Relaxed structures from a DFT study of CH3NC(CH3)NC adsorbed on Ru(0001)

They can include metastable forms and reference structures, such as a clean host or a free molecule. Learned potentials proposed many of the starting structures, and made any amorphous part.

A slab (C4H6N2Ru64), relaxed in rev-vdW-DF2 with the first 32 atoms held:
76
Lattice="10.8425 0 0 -5.4212 9.3898 0 0 0 25" pbc="T T F"
Ru 0 1.565 6
Ru 2.711 1.565 6
Ru 5.421 1.565 6
Ru 8.132 1.565 6
Ru -1.355 3.912 6
Ru 1.355 3.912 6
Ru 4.066 3.912 6
Ru 6.777 3.912 6
Ru -2.711 6.26 6
Ru 0 6.26 6
Ru 2.711 6.26 6
Ru 5.421 6.26 6
Ru -4.066 8.607 6
Ru -1.355 8.607 6
Ru 1.355 8.607 6
Ru 4.066 8.607 6
Ru 1.355 0.783 8.138
Ru 4.066 0.783 8.138
Ru 6.777 0.783 8.138
Ru 9.487 0.783 8.138
Ru 0 3.13 8.138
Ru 2.711 3.13 8.138
Ru 5.421 3.13 8.138
Ru 8.132 3.13 8.138
Ru -1.355 5.477 8.138
Ru 1.355 5.477 8.138
Ru 4.066 5.477 8.138
Ru 6.777 5.477 8.138
Ru -2.711 7.825 8.138
Ru 0 7.825 8.138
Ru 2.711 7.825 8.138
Ru 5.421 7.825 8.138
Ru 0.006 1.561 10.263
Ru 2.717 1.557 10.271
Ru 5.427 1.56 10.273
Ru 8.139 1.56 10.262
Ru -1.348 3.908 10.265
Ru 1.373 3.912 10.264
Ru 4.063 3.925 10.284
Ru 6.784 3.911 10.258
Ru -2.706 6.255 10.27
Ru 0.009 6.256 10.274
Ru 2.72 6.256 10.261
Ru 5.408 6.255 10.285
Ru -4.055 8.604 10.271
Ru -1.353 8.607 10.267
Ru 1.363 8.602 10.273
Ru 4.077 8.596 10.259
Ru 1.35 0.782 12.326
Ru 4.069 0.781 12.327
Ru 6.789 0.768 12.329
Ru 9.482 0.768 12.33
Ru 0.013 3.139 12.329
Ru 2.695 3.073 12.333
Ru 5.431 3.096 12.323
Ru 8.15 3.123 12.319
Ru -1.352 5.47 12.33
Ru 6.809 5.498 12.316
Ru -2.713 7.816 12.327
Ru -0.029 7.843 12.329
Ru 5.461 7.849 12.336
Ru 1.271 5.431 12.384
Ru 2.71 7.924 12.386
Ru 4.118 5.426 12.556
C 2.584 6.358 13.625
H 5.504 3.205 14.495
N 4.422 5.03 14.582
H 6.478 4.648 14.929
N 2.55 6.297 14.949
C 5.487 4.177 15.061
C 3.548 5.565 15.451
H 5.364 3.888 16.115
C 3.625 5.376 16.937
H 3.468 4.323 17.216
H 4.6 5.689 17.338
H 2.838 5.979 17.401

A slab (C4H6N2Ru64), relaxed in rev-vdW-DF2 with the first 32 atoms held:
76
Lattice="10.8425 0 0 -5.4212 9.3898 0 0 0 25" pbc="T T F"
Ru 0 1.565 6
Ru 2.711 1.565 6
Ru 5.421 1.565 6
Ru 8.132 1.565 6
Ru -1.355 3.912 6
Ru 1.355 3.912 6
Ru 4.066 3.912 6
Ru 6.777 3.912 6
Ru -2.711 6.26 6
Ru 0 6.26 6
Ru 2.711 6.26 6
Ru 5.421 6.26 6
Ru -4.066 8.607 6
Ru -1.355 8.607 6
Ru 1.355 8.607 6
Ru 4.066 8.607 6
Ru 1.355 0.783 8.138
Ru 4.066 0.783 8.138
Ru 6.777 0.783 8.138
Ru 9.487 0.783 8.138
Ru 0 3.13 8.138
Ru 2.711 3.13 8.138
Ru 5.421 3.13 8.138
Ru 8.132 3.13 8.138
Ru -1.355 5.477 8.138
Ru 1.355 5.477 8.138
Ru 4.066 5.477 8.138
Ru 6.777 5.477 8.138
Ru -2.711 7.825 8.138
Ru 0 7.825 8.138
Ru 2.711 7.825 8.138
Ru 5.421 7.825 8.138
Ru 5.416 1.563 10.246
Ru 0.011 1.555 10.273
Ru 2.732 1.564 10.29
Ru 8.148 1.569 10.279
Ru -1.341 3.916 10.27
Ru 1.356 3.913 10.273
Ru 4.074 3.903 10.262
Ru 6.779 3.906 10.263
Ru -2.7 6.25 10.261
Ru 0.01 6.26 10.28
Ru 2.717 6.257 10.266
Ru 5.425 6.254 10.26
Ru -4.06 8.611 10.268
Ru -1.346 8.624 10.265
Ru 1.361 8.598 10.287
Ru 4.072 8.603 10.264
Ru 1.35 0.786 12.338
Ru 9.517 0.783 12.327
Ru 0.001 3.124 12.329
Ru 2.678 3.142 12.33
Ru 8.178 3.163 12.324
Ru -1.35 5.449 12.321
Ru 1.367 5.482 12.329
Ru 4.073 5.469 12.336
Ru 6.761 5.454 12.325
Ru -2.757 7.791 12.311
Ru 2.741 7.793 12.325
Ru 5.41 7.815 12.321
Ru 6.883 0.755 12.357
Ru 5.436 3.245 12.398
Ru -0.017 7.803 12.398
Ru 3.993 0.696 12.527
C 5.429 1.674 13.548
N -0.857 8.775 14.175
N 6.207 1.027 14.473
H -2.686 7.711 14.481
C 0.333 9.18 14.764
C -1.77 8.01 15.039
H -1.308 7.087 15.42
H 0.949 7.311 15.652
C 1.016 8.391 15.832
H -2.113 8.645 15.874
H 2.07 8.69 15.876
H 0.56 8.615 16.812

A slab (C4H6N2Ru64), relaxed in rev-vdW-DF2 with the first 32 atoms held:
76
Lattice="10.8425 0 0 -5.4212 9.3898 0 0 0 25" pbc="T T F"
Ru 0 1.565 6
Ru 2.711 1.565 6
Ru 5.421 1.565 6
Ru 8.132 1.565 6
Ru -1.355 3.912 6
Ru 1.355 3.912 6
Ru 4.066 3.912 6
Ru 6.777 3.912 6
Ru -2.711 6.26 6
Ru 0 6.26 6
Ru 2.711 6.26 6
Ru 5.421 6.26 6
Ru -4.066 8.607 6
Ru -1.355 8.607 6
Ru 1.355 8.607 6
Ru 4.066 8.607 6
Ru 1.355 0.783 8.138
Ru 4.066 0.783 8.138
Ru 6.777 0.783 8.138
Ru 9.487 0.783 8.138
Ru 0 3.13 8.138
Ru 2.711 3.13 8.138
Ru 5.421 3.13 8.138
Ru 8.132 3.13 8.138
Ru -1.355 5.477 8.138
Ru 1.355 5.477 8.138
Ru 4.066 5.477 8.138
Ru 6.777 5.477 8.138
Ru -2.711 7.825 8.138
Ru 0 7.825 8.138
Ru 2.711 7.825 8.138
Ru 5.421 7.825 8.138
Ru -2.704 6.251 10.243
Ru 8.136 1.549 10.272
Ru 0.01 1.559 10.265
Ru 2.717 1.563 10.271
Ru 5.427 1.561 10.266
Ru -1.36 3.906 10.266
Ru 1.362 3.912 10.27
Ru 4.075 3.914 10.268
Ru 6.786 3.921 10.272
Ru 0.005 6.259 10.273
Ru 2.718 6.258 10.265
Ru 5.44 6.25 10.273
Ru -4.069 8.611 10.273
Ru -1.345 8.604 10.277
Ru 1.361 8.608 10.269
Ru 4.065 8.604 10.276
Ru 1.343 0.803 12.33
Ru 4.072 0.82 12.325
Ru 6.779 0.802 12.324
Ru 9.497 0.782 12.329
Ru -0.002 3.127 12.332
Ru 2.717 3.139 12.33
Ru 5.434 3.144 12.336
Ru 8.13 3.079 12.328
Ru 1.356 5.454 12.325
Ru 4.092 5.481 12.337
Ru 2.724 7.815 12.323
Ru 5.387 7.843 12.329
Ru -2.72 7.909 12.349
Ru -1.272 5.415 12.377
Ru 6.726 5.457 12.43
Ru 0.003 7.835 12.414
C -2.637 6.226 13.587
N -2.549 7.219 14.48
N -0.244 7.759 14.523
H 1.833 7.742 14.811
C -1.384 7.581 15.143
C 0.932 8.103 15.33
H 1.019 9.198 15.429
H 0.902 7.641 16.327
C -1.561 7.79 16.621
H -2.631 7.829 16.847
H -1.077 8.713 16.968
H -1.121 6.949 17.183

A slab (C4H6N2Ru64), relaxed in rev-vdW-DF2 with the first 32 atoms held:
76
Lattice="10.8425 0 0 -5.4212 9.3898 0 0 0 25" pbc="T T F"
Ru 0 1.565 6
Ru 2.711 1.565 6
Ru 5.421 1.565 6
Ru 8.132 1.565 6
Ru -1.355 3.912 6
Ru 1.355 3.912 6
Ru 4.066 3.912 6
Ru 6.777 3.912 6
Ru -2.711 6.26 6
Ru 0 6.26 6
Ru 2.711 6.26 6
Ru 5.421 6.26 6
Ru -4.066 8.607 6
Ru -1.355 8.607 6
Ru 1.355 8.607 6
Ru 4.066 8.607 6
Ru 1.355 0.783 8.138
Ru 4.066 0.783 8.138
Ru 6.777 0.783 8.138
Ru 9.487 0.783 8.138
Ru 0 3.13 8.138
Ru 2.711 3.13 8.138
Ru 5.421 3.13 8.138
Ru 8.132 3.13 8.138
Ru -1.355 5.477 8.138
Ru 1.355 5.477 8.138
Ru 4.066 5.477 8.138
Ru 6.777 5.477 8.138
Ru -2.711 7.825 8.138
Ru 0 7.825 8.138
Ru 2.711 7.825 8.138
Ru 5.421 7.825 8.138
Ru 6.776 3.91 10.243
Ru 0.008 1.562 10.272
Ru 2.722 1.562 10.269
Ru 5.428 1.572 10.27
Ru 8.138 1.553 10.275
Ru -1.346 3.912 10.277
Ru 1.36 3.909 10.266
Ru 4.085 3.906 10.27
Ru -2.702 6.254 10.279
Ru 0.01 6.258 10.268
Ru 2.706 6.26 10.271
Ru 5.423 6.252 10.264
Ru -4.056 8.601 10.272
Ru -1.348 8.601 10.264
Ru 1.361 8.597 10.274
Ru 4.075 8.606 10.265
Ru 6.777 0.737 12.328
Ru 1.369 0.78 12.331
Ru 4.081 0.794 12.338
Ru 9.498 0.761 12.329
Ru 0.035 3.111 12.328
Ru 2.732 3.132 12.335
Ru 1.377 5.463 12.321
Ru 4.029 5.497 12.329
Ru -2.721 7.83 12.33
Ru 0.007 7.842 12.324
Ru 2.72 7.83 12.329
Ru 5.42 7.824 12.336
Ru 5.376 3.086 12.426
Ru 8.195 3.094 12.351
Ru -1.329 5.47 12.414
Ru 6.758 5.577 12.378
C 6.752 3.976 13.596
N 7.721 3.601 14.441
N -1.476 5.28 14.536
H 0.234 6.477 14.78
C -2.331 4.505 15.143
C -0.628 6.141 15.373
H -1.19 7.034 15.694
H -0.255 5.604 16.258
C -2.534 4.49 16.629
H 7.393 3.936 16.862
H -2.601 5.509 17.036
H -1.692 3.985 17.131

A slab (C4H6N2Ru64), relaxed in rev-vdW-DF2 with the first 32 atoms held:
76
Lattice="10.8425 0 0 -5.4212 9.3898 0 0 0 25" pbc="T T F"
Ru 0 1.565 6
Ru 2.711 1.565 6
Ru 5.421 1.565 6
Ru 8.132 1.565 6
Ru -1.355 3.912 6
Ru 1.355 3.912 6
Ru 4.066 3.912 6
Ru 6.777 3.912 6
Ru -2.711 6.26 6
Ru 0 6.26 6
Ru 2.711 6.26 6
Ru 5.421 6.26 6
Ru -4.066 8.607 6
Ru -1.355 8.607 6
Ru 1.355 8.607 6
Ru 4.066 8.607 6
Ru 1.355 0.783 8.138
Ru 4.066 0.783 8.138
Ru 6.777 0.783 8.138
Ru 9.487 0.783 8.138
Ru 0 3.13 8.138
Ru 2.711 3.13 8.138
Ru 5.421 3.13 8.138
Ru 8.132 3.13 8.138
Ru -1.355 5.477 8.138
Ru 1.355 5.477 8.138
Ru 4.066 5.477 8.138
Ru 6.777 5.477 8.138
Ru -2.711 7.825 8.138
Ru 0 7.825 8.138
Ru 2.711 7.825 8.138
Ru 5.421 7.825 8.138
Ru -2.699 6.259 10.243
Ru 0.005 1.56 10.265
Ru 2.713 1.556 10.268
Ru 5.428 1.562 10.266
Ru 8.134 1.56 10.269
Ru -1.352 3.909 10.273
Ru 1.359 3.907 10.27
Ru 4.071 3.908 10.271
Ru 6.785 3.906 10.277
Ru 0.003 6.267 10.266
Ru 2.721 6.255 10.265
Ru 5.416 6.261 10.273
Ru -4.048 8.596 10.273
Ru -1.358 8.595 10.272
Ru 1.371 8.611 10.272
Ru 4.068 8.61 10.276
Ru 1.365 0.758 12.337
Ru 4.06 0.764 12.336
Ru 6.761 0.771 12.324
Ru 9.503 0.776 12.323
Ru 0.021 3.141 12.325
Ru 2.706 3.119 12.33
Ru 5.392 3.106 12.325
Ru 6.699 5.443 12.349
Ru 1.357 5.481 12.332
Ru 4.042 5.477 12.33
Ru 2.716 7.816 12.329
Ru 5.389 7.846 12.329
Ru 0.044 7.852 12.328
Ru 8.125 3.122 12.414
Ru -1.26 5.436 12.377
Ru -2.718 7.878 12.43
C -2.645 6.213 13.588
N 8.068 3.375 14.523
N 7.382 5.64 14.48
H 9.118 1.581 14.811
C 7.65 4.45 15.143
C 8.359 2.185 15.332
H 7.453 1.565 15.437
H 8.75 2.444 16.326
C 7.38 4.498 16.62
H 6.809 5.404 16.846
H 6.824 3.616 16.967
H -2.515 4.54 17.182
